Relaxed structures from a DFT study of these cases:
- the reaction [C4H9S]* + Ru(EtCp)2 → EtCp* + [C4H9S]Ru(EtCp) (Ru(EtCp)2 = bis(ethylcyclopentadienyl)ruthenium) at a full inhibitor layer of butanethiol (bound by BuSH + OH* → C4H9S* + H2O; 3.1 per nm²), less one molecule per cell, on amorphous Ta2O5 with 4.7 OH per nm²
- bis(ethylcyclopentadienyl)ruthenium adsorbed on a full inhibitor layer of butanethiol (bound by BuSH + OH* → C4H9S* + H2O; 3.1 per nm²), less one molecule per cell, on amorphous Ta2O5 with 4.7 OH per nm²
- the reaction O-H* + Ru(EtCp)2 → O-Ru(EtCp)* + EtCpH (Ru(EtCp)2 = bis(ethylcyclopentadienyl)ruthenium) at a full inhibitor layer of butanethiol (bound by BuSH + OH* → C4H9S* + H2O; 3.1 per nm²), less one molecule per cell, on amorphous Ta2O5 with 4.7 OH per nm²
- the reaction [C4H9S]* + Ru(EtCp)2 → EtCp* + [C4H9S]Ru(EtCp) (Ru(EtCp)2 = bis(ethylcyclopentadienyl)ruthenium) at a full inhibitor layer of butanethiol (bound by BuSH + OH* → C4H9S* + H2O; 3.1 per nm²) on amorphous Ta2O5 with 4.7 OH per nm²
- the reaction O-H* + Ru(EtCp)2 → O-Ru(EtCp)* + EtCpH (Ru(EtCp)2 = bis(ethylcyclopentadienyl)ruthenium) at a full inhibitor layer of butanethiol (bound by BuSH + OH* → C4H9S* + H2O; 3.1 per nm²) on amorphous Ta2O5 with 4.7 OH per nm²
- bis(ethylcyclopentadienyl)ruthenium adsorbed on a full inhibitor layer of butanethiol (bound by BuSH + OH* → C4H9S* + H2O; 3.1 per nm²) on amorphous Ta2O5 with 4.7 OH per nm²

They can include metastable forms and reference structures, such as a clean host or a free molecule. Learned potentials proposed many of the starting structures, and made any amorphous part.

A slab (C12H36O63S3Ta24), relaxed in r2SCAN+rVV10 with the first 49 atoms held:
138
Lattice="11.1278 0 0 -0.443 11.4116 0 0 0 30" pbc="T T F"
H 3.724 9.519 6
H 2.882 7.387 6.176
O 2.842 9.295 6.318
O 2.924 6.495 6.567
H 0.595 9.244 6.573
H 1.854 0.684 7.546
O 0.745 9.534 7.479
H 6.773 5.905 7.679
O 9.882 7.999 7.74
O 7.698 6.181 7.752
O 4.599 10.291 7.785
O 2.536 0.328 8.125
O 4.84 5.154 8.054
Ta 2.679 9.712 8.248
Ta 3.183 6.081 8.387
O 7.596 0.341 8.471
O 9.711 10.951 8.577
H 5.228 4.593 8.747
O 1.61 5.16 8.701
O 10.525 2.332 8.774
O 10.202 5.142 8.752
Ta 9.133 6.652 8.841
O 3.209 7.957 8.753
Ta 5.841 0.005 9.033
O 1.934 2.64 8.963
Ta 10.502 9.309 9.037
O 4.866 1.625 9.154
Ta 9.224 1.087 9.33
Ta 0.371 3.85 9.551
O 7.918 2.576 9.663
O 1.227 9.525 9.707
Ta 3.028 1.444 9.814
O 8.508 8.423 9.819
O 3.427 10.754 9.916
O -0.254 7.551 10.129
O 3.652 5.793 10.381
O 8.093 5.995 10.474
O 5.946 4.169 10.618
O 5.814 10.594 10.649
Ta 7.89 4.029 10.814
O 9.86 3.814 10.904
O 9.649 0.663 11.041
O 5.704 8.032 10.97
O 10.435 9.963 11.014
O 1.763 1.004 11.234
O 3.557 2.826 11.165
O 1.224 3.877 11.188
Ta 7.494 7.897 11.373
O 2.809 8.551 11.393
Ta 4.317 4.607 11.555
Ta 0.804 8.424 11.559
Ta 4.366 9.515 11.563
Ta -0.222 11.394 12.235
O 1.302 6.809 12.49
O 7.645 9.398 12.496
O 3.79 11.165 12.537
O -0.039 2.027 12.584
O 8.003 3.512 12.59
Ta 1.95 2.718 12.707
O 10.199 8.063 12.689
O 1 9.975 12.722
O 2.905 4.617 12.937
O 5.377 5.483 12.895
Ta 10.016 3.591 12.988
O 9.949 5.419 13.016
O 7.689 6.817 13.016
O 4.818 8.922 13.29
O 3.585 2.288 13.654
O 9.686 11.014 13.657
O 1.649 0.862 13.777
O 0.786 3.934 13.839
Ta 3.507 0.39 14.092
Ta 1.707 5.802 14.086
Ta 9.611 7.051 14.094
O 7.341 0.256 14.175
Ta 8.106 10.204 14.189
Ta 6.496 5.88 14.337
O 2.972 7.163 14.589
O 9.401 3.158 14.781
O 0.116 6.643 14.915
O 8.687 8.525 14.991
O 3.025 10.068 15.037
Ta 4.137 8.544 15.069
O 8.347 5.677 15.182
O 6.328 4.243 15.299
O 5.623 7.133 15.293
O 4.911 0.828 15.398
O 6.037 9.681 15.448
H 1.737 2.693 15.703
Ta 8.08 3.785 15.942
Ta 6.635 0.434 16.005
O 8.182 10.977 16.143
S 2.523 4.921 16.23
H 6.365 9.173 16.203
O 7.363 2.118 16.497
C 1.8 3.287 16.614
H 10.615 5.438 16.822
H 8.495 10.468 16.896
H 2.148 0.559 17.002
H 0.773 3.428 16.968
H 3.669 2.502 17.318
H 4.808 6.265 17.345
S 3.936 8.506 17.525
H 9.519 6.617 17.553
C 2.628 2.558 17.657
C 10.079 5.696 17.733
O 5.784 11.132 17.707
C 2.098 1.153 17.925
H 5.247 10.335 17.905
S 8.83 4.374 18.093
C 4.798 7.003 18.145
H 1.034 1.209 18.185
H 5.83 7.274 18.383
H 0.679 6.589 18.532
H 2.636 3.134 18.59
H 3.934 0.389 18.779
C -0.065 5.859 18.876
C 2.872 0.446 19.028
H 4.816 4.439 18.966
H 0.482 4.921 19.027
H 3.056 6.202 19.088
H 2.07 10.84 19.186
C 4.095 6.42 19.357
C 4.78 5.135 19.812
H 2.782 0.99 19.972
H 9.866 7.235 20.009
H 5.822 5.346 20.078
C 10.45 6.324 20.188
H 4.07 7.148 20.176
H 9.742 5.572 20.55
H 3.034 4.234 20.726
H 1.076 7.369 20.918
C 4.067 4.48 20.986
C 0.383 6.591 21.247
H 4.562 3.557 21.291
H 0.972 5.692 21.444
H 4.037 5.147 21.851
H -0.062 6.912 22.19

A slab (C26H54O63RuS3Ta24), relaxed in r2SCAN+rVV10 with the first 49 atoms held:
171
Lattice="11.1278 0 0 -0.443 11.4116 0 0 0 30" pbc="T T F"
H 3.724 9.519 6
H 2.882 7.387 6.176
O 2.842 9.295 6.318
O 2.924 6.495 6.567
H 0.595 9.244 6.573
H 1.854 0.684 7.546
O 0.745 9.534 7.479
H 6.773 5.905 7.679
O 9.882 7.999 7.74
O 7.698 6.181 7.752
O 4.599 10.291 7.785
O 2.536 0.328 8.125
O 4.84 5.154 8.054
Ta 2.679 9.712 8.248
Ta 3.183 6.081 8.387
O 7.596 0.341 8.471
O 9.711 10.951 8.577
H 5.228 4.593 8.747
O 1.61 5.16 8.701
O 10.525 2.332 8.774
O 10.202 5.142 8.752
Ta 9.133 6.652 8.841
O 3.209 7.957 8.753
Ta 5.841 0.005 9.033
O 1.934 2.64 8.963
Ta 10.502 9.309 9.037
O 4.866 1.625 9.154
Ta 9.224 1.087 9.33
Ta 0.371 3.85 9.551
O 7.918 2.576 9.663
O 1.227 9.525 9.707
Ta 3.028 1.444 9.814
O 8.508 8.423 9.819
O 3.427 10.754 9.916
O -0.254 7.551 10.129
O 3.652 5.793 10.381
O 8.093 5.995 10.474
O 5.946 4.169 10.618
O 5.814 10.594 10.649
Ta 7.89 4.029 10.814
O 9.86 3.814 10.904
O 9.649 0.663 11.041
O 5.704 8.032 10.97
O 10.435 9.963 11.014
O 1.763 1.004 11.234
O 3.557 2.826 11.165
O 1.224 3.877 11.188
Ta 7.494 7.897 11.373
O 2.809 8.551 11.393
Ta 0.81 8.436 11.549
Ta 4.373 9.514 11.547
Ta 4.313 4.6 11.552
Ta -0.226 11.396 12.235
O 1.303 6.79 12.451
O 7.669 9.337 12.532
O 3.815 11.174 12.503
O -0.038 2.021 12.588
O 8.017 3.511 12.594
Ta 1.955 2.716 12.716
O 10.246 8.065 12.716
O 0.998 9.98 12.729
O 2.889 4.632 12.918
O 5.38 5.43 12.918
Ta 10.023 3.582 12.975
O 9.991 5.405 12.994
O 7.695 6.756 13.009
O 4.825 8.93 13.276
O 3.602 2.326 13.632
O 9.681 11.028 13.66
O 1.684 0.888 13.775
O 0.803 3.913 13.883
Ta 1.687 5.814 14.041
O 7.298 0.182 14.101
Ta 3.576 0.418 14.07
Ta 9.606 7.026 14.078
Ta 6.497 5.855 14.346
Ta 8.121 10.204 14.286
O 2.876 7.286 14.516
O 9.417 3.12 14.778
O 0.107 6.6 14.937
O 8.652 8.438 14.968
Ta 4.128 8.562 15.031
H 0.059 9.812 15.067
O 3.056 10.118 15.05
O 8.368 5.645 15.2
O 5.004 0.883 15.263
O 6.355 4.222 15.34
O 5.581 7.106 15.267
O 6.002 9.638 15.462
H 10.853 0.925 15.706
H 3.007 2.763 15.923
Ta 8.118 3.767 15.945
Ta 6.713 0.4 15.979
C 0.132 10.284 16.032
S 2.809 5.153 16.132
H 6.384 9.121 16.183
O 8.102 10.852 16.185
C 0.228 0.23 16.361
O 7.412 2.086 16.495
C 2.697 3.438 16.723
H 10.862 4.93 16.835
H 1.666 3.198 16.998
C 0.701 9.705 17.187
H 1.085 8.698 17.253
H 4.667 3.485 17.538
H 4.716 6.228 17.53
H 8.416 7.636 17.52
S 3.919 8.481 17.516
O 5.463 11.276 17.61
C 0.592 0.485 17.699
H 10.154 6.253 17.748
Ru 9.778 10.271 17.672
C 10.444 5.204 17.804
H 4.903 10.483 17.762
H 3.721 1.18 17.946
C 3.648 3.327 17.909
H 6.016 7.351 17.932
H 6.752 9.691 17.963
S 8.906 4.226 18.127
C 4.969 7.108 18.122
H 0.462 1.418 18.225
C 8.543 8.463 18.206
C 0.724 10.688 18.238
H 3.442 4.146 18.609
H 1.208 5.598 18.649
C 3.573 2.005 18.652
C 7.425 9.327 18.724
H 0.705 3.931 18.839
C 0.345 4.965 18.898
H 7.698 0.874 19.029
C 9.655 8.633 19.049
H 2.569 1.888 19.075
H 10.516 7.989 19.124
H 2.464 10.947 19.328
H 5.615 2.053 19.358
H 1.891 8.458 19.445
C 8.244 10.437 19.354
H 5.659 4.897 19.5
H 6.804 8.817 19.48
C 1.453 10.584 19.544
C 4.74 6.838 19.597
H 3.71 6.49 19.74
C 4.609 1.926 19.765
C 9.461 9.864 19.77
C 8.11 0.306 19.866
H 9.946 1.441 20.037
H 6.743 6.168 20.011
C 5.719 5.794 20.125
H 4.835 7.765 20.176
C 1.584 9.202 20.181
H 4.585 0.962 20.279
C -0.12 5.238 20.322
H 1.032 11.302 20.256
H 10.544 6.229 20.384
H 7.239 0.06 20.489
H 4.443 2.711 20.509
H 10.151 10.295 20.478
H 10.224 4.523 20.591
C 9.082 1.174 20.65
H 0.666 8.866 20.662
H 2.36 9.229 20.948
H 8.6 2.104 20.957
H 1.787 5.906 21.111
H 1.524 4.169 21.245
C 1.032 5.143 21.314
H 9.442 0.67 21.549
C 5.454 5.428 21.578
H 4.442 5.032 21.702
H 6.155 4.672 21.935
H 5.545 6.303 22.228
H 0.692 5.273 22.343

A slab (C19H44O63RuS3Ta24), relaxed in r2SCAN+rVV10 with the first 49 atoms held:
154
Lattice="11.1278 0 0 -0.443 11.4116 0 0 0 30" pbc="T T F"
H 3.724 9.519 6
H 2.882 7.387 6.176
O 2.842 9.295 6.318
O 2.924 6.495 6.567
H 0.595 9.244 6.573
H 1.854 0.684 7.546
O 0.745 9.534 7.479
H 6.773 5.905 7.679
O 9.882 7.999 7.74
O 7.698 6.181 7.752
O 4.599 10.291 7.785
O 2.536 0.328 8.125
O 4.84 5.154 8.054
Ta 2.679 9.712 8.248
Ta 3.183 6.081 8.387
O 7.596 0.341 8.471
O 9.711 10.951 8.577
H 5.228 4.593 8.747
O 1.61 5.16 8.701
O 10.525 2.332 8.774
O 10.202 5.142 8.752
Ta 9.133 6.652 8.841
O 3.209 7.957 8.753
Ta 5.841 0.005 9.033
O 1.934 2.64 8.963
Ta 10.502 9.309 9.037
O 4.866 1.625 9.154
Ta 9.224 1.087 9.33
Ta 0.371 3.85 9.551
O 7.918 2.576 9.663
O 1.227 9.525 9.707
Ta 3.028 1.444 9.814
O 8.508 8.423 9.819
O 3.427 10.754 9.916
O -0.254 7.551 10.129
O 3.652 5.793 10.381
O 8.093 5.995 10.474
O 5.946 4.169 10.618
O 5.814 10.594 10.649
Ta 7.89 4.029 10.814
O 9.86 3.814 10.904
O 9.649 0.663 11.041
O 5.704 8.032 10.97
O 10.435 9.963 11.014
O 1.763 1.004 11.234
O 3.557 2.826 11.165
O 1.224 3.877 11.188
Ta 7.494 7.897 11.373
O 2.809 8.551 11.393
Ta 4.322 4.608 11.555
Ta 0.81 8.433 11.56
Ta 4.371 9.515 11.562
Ta -0.208 11.408 12.222
O 7.659 9.409 12.448
O 1.291 6.802 12.473
O 3.835 11.189 12.516
O -0.027 2.038 12.587
O 8.018 3.51 12.587
Ta 1.96 2.728 12.713
O 0.996 9.983 12.732
O 10.237 8.095 12.781
O 2.898 4.633 12.921
O 5.38 5.477 12.905
Ta 10.035 3.615 12.98
O 9.923 5.446 13.029
O 7.685 6.828 13.037
O 4.801 8.911 13.28
O 3.629 2.344 13.631
O 9.68 11.115 13.642
O 1.707 0.896 13.783
O 0.8 3.933 13.858
O 7.256 0.301 14.064
Ta 3.6 0.456 14.077
Ta 1.718 5.814 14.07
Ta 9.608 7.055 14.143
Ta 8.057 10.338 14.114
Ta 6.482 5.894 14.355
O 2.893 7.258 14.565
O 9.418 3.178 14.772
O 0.115 6.54 14.929
O 8.516 8.527 14.956
O 3.043 10.132 15.017
Ta 4.11 8.587 15.074
O 8.338 5.698 15.229
H 0.905 9.363 15.174
O 6.338 4.234 15.297
O 5.57 7.129 15.299
O 4.979 0.86 15.371
O 5.912 9.693 15.438
H 2.439 2.687 15.761
Ta 8.086 3.778 15.933
Ta 6.704 0.386 16.024
H 0.443 0.296 16.141
H 6.362 9.179 16.12
O 8.044 10.801 16.069
S 2.725 5.042 16.187
C 0.492 9.513 16.159
O 7.43 2.084 16.476
Ru 9.574 9.437 16.513
C 2.274 3.33 16.627
C 0.022 10.771 16.684
H 1.207 3.286 16.871
H 10.633 5.312 16.952
H 0.564 7.478 17.066
C 0.284 8.514 17.156
H 3.112 0.745 17.376
H 4.951 6.416 17.442
H 4.181 2.952 17.533
S 3.852 8.556 17.537
O 5.683 11.182 17.707
C 3.122 2.857 17.798
C 10.145 5.474 17.914
H 9.675 6.461 17.892
H 5.079 10.429 17.895
C 10.624 10.552 18.002
S 8.791 4.238 18.134
C 2.812 1.418 18.189
C 4.881 7.188 18.207
H 10.136 1.022 18.258
H 1.729 1.306 18.296
C -0.354 9.152 18.265
H 5.885 7.579 18.403
H 2.953 3.52 18.656
H 0.86 6.029 18.807
C 10.429 0.17 18.88
H 0.453 4.342 19.04
C 0.028 5.353 19.043
H 7.998 10.721 18.985
H 5.252 4.705 19.185
H 3.269 6.235 19.231
H 10.416 8.647 19.15
H 4.583 1.118 19.4
C 3.501 0.994 19.479
C 4.276 6.597 19.467
H 0.057 0.547 19.58
C 8.779 11.074 19.66
H 2.861 11.355 19.706
C 5.123 5.439 19.988
H 6.129 5.801 20.231
H 4.168 7.366 20.239
H 8.799 0.462 20.269
H 3.153 1.596 20.322
H 9.05 10.256 20.331
C 10.605 5.675 20.424
H 10.157 6.676 20.411
H 9.791 4.983 20.664
H 3.515 4.369 20.966
C 4.505 4.765 21.205
H 1.37 6.295 21.287
H 0.981 4.598 21.55
C 0.553 5.601 21.499
H 5.119 3.935 21.557
H 4.386 5.471 22.03
H 0.153 5.842 22.485

A slab (C12H36O63S3Ta24), relaxed in r2SCAN+rVV10 with the first 49 atoms held:
138
Lattice="11.1278 0 0 -0.443 11.4116 0 0 0 30" pbc="T T F"
H 3.724 9.519 6
H 2.882 7.387 6.176
O 2.842 9.295 6.318
O 2.924 6.495 6.567
H 0.595 9.244 6.573
H 1.854 0.684 7.546
O 0.745 9.534 7.479
H 6.773 5.905 7.679
O 9.882 7.999 7.74
O 7.698 6.181 7.752
O 4.599 10.291 7.785
O 2.536 0.328 8.125
O 4.84 5.154 8.054
Ta 2.679 9.712 8.248
Ta 3.183 6.081 8.387
O 7.596 0.341 8.471
O 9.711 10.951 8.577
H 5.228 4.593 8.747
O 1.61 5.16 8.701
O 10.525 2.332 8.774
O 10.202 5.142 8.752
Ta 9.133 6.652 8.841
O 3.209 7.957 8.753
Ta 5.841 0.005 9.033
O 1.934 2.64 8.963
Ta 10.502 9.309 9.037
O 4.866 1.625 9.154
Ta 9.224 1.087 9.33
Ta 0.371 3.85 9.551
O 7.918 2.576 9.663
O 1.227 9.525 9.707
Ta 3.028 1.444 9.814
O 8.508 8.423 9.819
O 3.427 10.754 9.916
O -0.254 7.551 10.129
O 3.652 5.793 10.381
O 8.093 5.995 10.474
O 5.946 4.169 10.618
O 5.814 10.594 10.649
Ta 7.89 4.029 10.814
O 9.86 3.814 10.904
O 9.649 0.663 11.041
O 5.704 8.032 10.97
O 10.435 9.963 11.014
O 1.763 1.004 11.234
O 3.557 2.826 11.165
O 1.224 3.877 11.188
Ta 7.494 7.897 11.373
O 2.809 8.551 11.393
Ta 4.316 4.61 11.555
Ta 0.804 8.419 11.564
Ta 4.366 9.515 11.562
Ta -0.217 11.392 12.232
O 1.306 6.811 12.503
O 7.65 9.399 12.494
O 3.794 11.169 12.535
O -0.031 2.025 12.582
O 8.001 3.515 12.587
Ta 1.956 2.719 12.707
O 10.211 8.062 12.708
O 1.006 9.976 12.718
O 2.904 4.619 12.935
O 5.374 5.502 12.885
Ta 10.021 3.587 12.98
O 9.945 5.416 13.031
O 7.693 6.819 13.016
O 4.819 8.925 13.289
O 3.592 2.293 13.655
O 9.696 11.013 13.66
O 1.659 0.864 13.778
O 0.786 3.935 13.836
Ta 3.517 0.397 14.092
Ta 1.704 5.799 14.103
Ta 9.621 7.046 14.113
O 7.361 0.264 14.179
Ta 8.116 10.202 14.188
Ta 6.496 5.889 14.327
O 2.972 7.168 14.598
O 9.394 3.115 14.756
O 0.116 6.624 14.94
O 8.688 8.525 14.991
O 3.032 10.075 15.038
Ta 4.137 8.547 15.068
O 8.336 5.681 15.187
O 6.331 4.231 15.26
O 5.624 7.136 15.291
O 4.925 0.832 15.4
O 6.047 9.688 15.443
H 1.624 2.729 15.699
Ta 8.078 3.777 15.903
Ta 6.648 0.432 16.005
O 8.2 10.972 16.149
S 2.56 4.9 16.217
H 6.37 9.173 16.195
O 7.393 2.108 16.502
C 1.757 3.309 16.613
H 2.079 0.552 16.855
H 8.484 10.421 16.884
H 0.755 3.523 16.999
H 3.61 2.448 17.274
H 4.78 6.262 17.331
S 3.964 8.522 17.526
C 2.57 2.51 17.617
O 5.803 11.138 17.716
C 2.009 1.105 17.802
H 5.276 10.333 17.91
H 0.935 1.169 18.019
H 9.745 2.199 18.039
S 8.929 4.492 17.977
C 4.785 6.994 18.137
H 5.823 7.235 18.382
H 2.591 3.032 18.58
H 3.792 0.258 18.683
C 9.334 2.881 18.787
C 2.723 0.331 18.899
H 4.661 4.414 18.897
H 1.894 10.727 18.998
H 3.008 6.264 19.068
H 8.399 2.456 19.154
C 4.057 6.421 19.338
H 0.137 3.503 19.498
C 4.675 5.091 19.758
H 2.614 0.835 19.863
C 10.33 3.107 19.911
H 10.983 1.055 20
H 5.73 5.238 20.016
H 4.073 7.131 20.172
H 9.944 3.871 20.593
C 10.606 1.821 20.686
H 2.881 4.311 20.684
C 3.937 4.454 20.927
H 9.665 1.435 21.09
H 4.356 3.479 21.185
H 1.431 2.402 21.429
C 0.477 2.035 21.814
H 3.984 5.087 21.817
H 0.67 1.109 22.357
H 0.105 2.772 22.53

A slab (C15H36O63S2Ta24), relaxed in r2SCAN+rVV10 with the first 49 atoms held:
140
Lattice="11.1278 0 0 -0.443 11.4116 0 0 0 30" pbc="T T F"
H 3.724 9.519 6
H 2.882 7.387 6.176
O 2.842 9.295 6.318
O 2.924 6.495 6.567
H 0.595 9.244 6.573
H 1.854 0.684 7.546
O 0.745 9.534 7.479
H 6.773 5.905 7.679
O 9.882 7.999 7.74
O 7.698 6.181 7.752
O 4.599 10.291 7.785
O 2.536 0.328 8.125
O 4.84 5.154 8.054
Ta 2.679 9.712 8.248
Ta 3.183 6.081 8.387
O 7.596 0.341 8.471
O 9.711 10.951 8.577
H 5.228 4.593 8.747
O 1.61 5.16 8.701
O 10.525 2.332 8.774
O 10.202 5.142 8.752
Ta 9.133 6.652 8.841
O 3.209 7.957 8.753
Ta 5.841 0.005 9.033
O 1.934 2.64 8.963
Ta 10.502 9.309 9.037
O 4.866 1.625 9.154
Ta 9.224 1.087 9.33
Ta 0.371 3.85 9.551
O 7.918 2.576 9.663
O 1.227 9.525 9.707
Ta 3.028 1.444 9.814
O 8.508 8.423 9.819
O 3.427 10.754 9.916
O -0.254 7.551 10.129
O 3.652 5.793 10.381
O 8.093 5.995 10.474
O 5.946 4.169 10.618
O 5.814 10.594 10.649
Ta 7.89 4.029 10.814
O 9.86 3.814 10.904
O 9.649 0.663 11.041
O 5.704 8.032 10.97
O 10.435 9.963 11.014
O 1.763 1.004 11.234
O 3.557 2.826 11.165
O 1.224 3.877 11.188
Ta 7.494 7.897 11.373
O 2.809 8.551 11.393
Ta 4.317 4.596 11.556
Ta 0.801 8.435 11.557
Ta 4.365 9.515 11.551
Ta -0.225 11.406 12.23
O 1.308 6.821 12.511
O 7.653 9.404 12.485
O 3.793 11.162 12.517
O -0.061 2.041 12.595
O 7.995 3.506 12.592
Ta 1.929 2.733 12.709
O 10.204 8.064 12.68
O 1.006 9.988 12.712
O 2.891 4.632 12.938
Ta 9.98 3.593 13.029
O 5.391 5.377 12.952
O 9.959 5.42 12.994
O 7.664 6.823 13.017
O 4.818 8.918 13.281
O 3.589 2.292 13.606
O 9.7 11.012 13.658
O 1.641 0.877 13.773
O 0.786 3.935 13.866
O 7.36 0.264 14.116
Ta 3.501 0.397 14.065
Ta 1.701 5.807 14.087
Ta 9.61 7.048 14.087
Ta 8.114 10.204 14.176
Ta 6.498 5.866 14.377
O 2.946 7.192 14.615
O 9.372 3.235 14.829
O 0.1 6.62 14.935
O 8.697 8.529 14.989
O 3.035 10.086 15.014
O 8.362 5.715 15.138
Ta 4.142 8.555 15.051
O 5.62 7.144 15.31
O 4.904 0.862 15.354
O 6.049 9.708 15.418
O 6.4 4.335 15.507
H 2.621 2.622 15.66
Ta 6.647 0.49 15.93
Ta 8.179 3.894 16.136
O 8.193 11.003 16.122
S 2.575 4.928 16.243
H 6.36 9.223 16.194
H 1.043 3.048 16.309
O 7.385 2.144 16.385
C 2.118 3.172 16.454
H 8.449 10.454 16.868
H 10.902 5.117 16.954
H 2.735 0.586 17.096
C 10.03 4.754 17.485
H 4.78 6.408 17.491
S 3.91 8.66 17.513
H 8.711 6.546 17.558
O 5.807 11.218 17.667
H 1.187 0.96 17.823
C 2.57 2.618 17.792
H 10.481 2.595 17.812
C 8.877 5.51 17.81
H 5.234 10.438 17.834
C 2.266 1.129 17.926
H 3.651 2.774 17.892
C 9.811 3.433 17.943
C 4.657 7.164 18.266
C 7.949 4.655 18.457
H 2.098 3.173 18.612
C 8.54 3.366 18.571
H 8.119 1.288 18.655
H 5.644 7.432 18.657
H 5.888 2.483 18.772
H 6.962 4.929 18.798
H 2.777 6.421 18.95
C 2.767 0.546 19.24
H 4.482 4.623 19.165
H 3.851 0.654 19.313
C 7.973 2.178 19.271
H 2.093 10.895 19.319
C 3.764 6.628 19.374
C 6.508 2.311 19.654
C 4.333 5.348 19.974
H 2.319 1.062 20.094
H 6.157 1.394 20.125
H 8.578 2.024 20.172
H 3.63 7.387 20.152
H 6.35 3.136 20.351
H 5.322 5.551 20.404
H 2.435 4.546 20.631
C 3.429 4.745 21.039
H 3.828 3.802 21.419
H 3.308 5.425 21.885

A molecule (C11H18RuS), relaxed in r2SCAN+rVV10:
31
C11H18RuS
C 2.364 -2.534 1.352
C 1.454 -2.988 0.218
C 0.479 -1.894 -0.205
C -0.436 -2.326 -1.334
S -1.611 -1.017 -1.832
H 2.953 -1.663 1.055
H 1.78 -2.253 2.232
H 3.059 -3.32 1.65
H 0.893 -3.876 0.527
H 2.057 -3.29 -0.644
H -0.131 -1.589 0.653
H 1.031 -1.004 -0.521
H -1.034 -3.194 -1.048
H 0.136 -2.595 -2.225
Ru -1.427 1.129 -1.574
C -1.572 2.884 -0.337
C -0.428 2.075 0.006
C -0.102 1.506 1.348
C -1.307 0.959 2.102
C 0.408 2.016 -1.172
C -0.232 2.771 -2.216
C -1.438 3.318 -1.685
H -2.404 3.105 0.314
H 0.645 0.719 1.219
H 0.379 2.292 1.945
H -1.806 0.189 1.51
H -2.036 1.743 2.313
H -1.003 0.526 3.055
H 1.361 1.513 -1.244
H 0.133 2.902 -3.223
H -2.164 3.895 -2.238
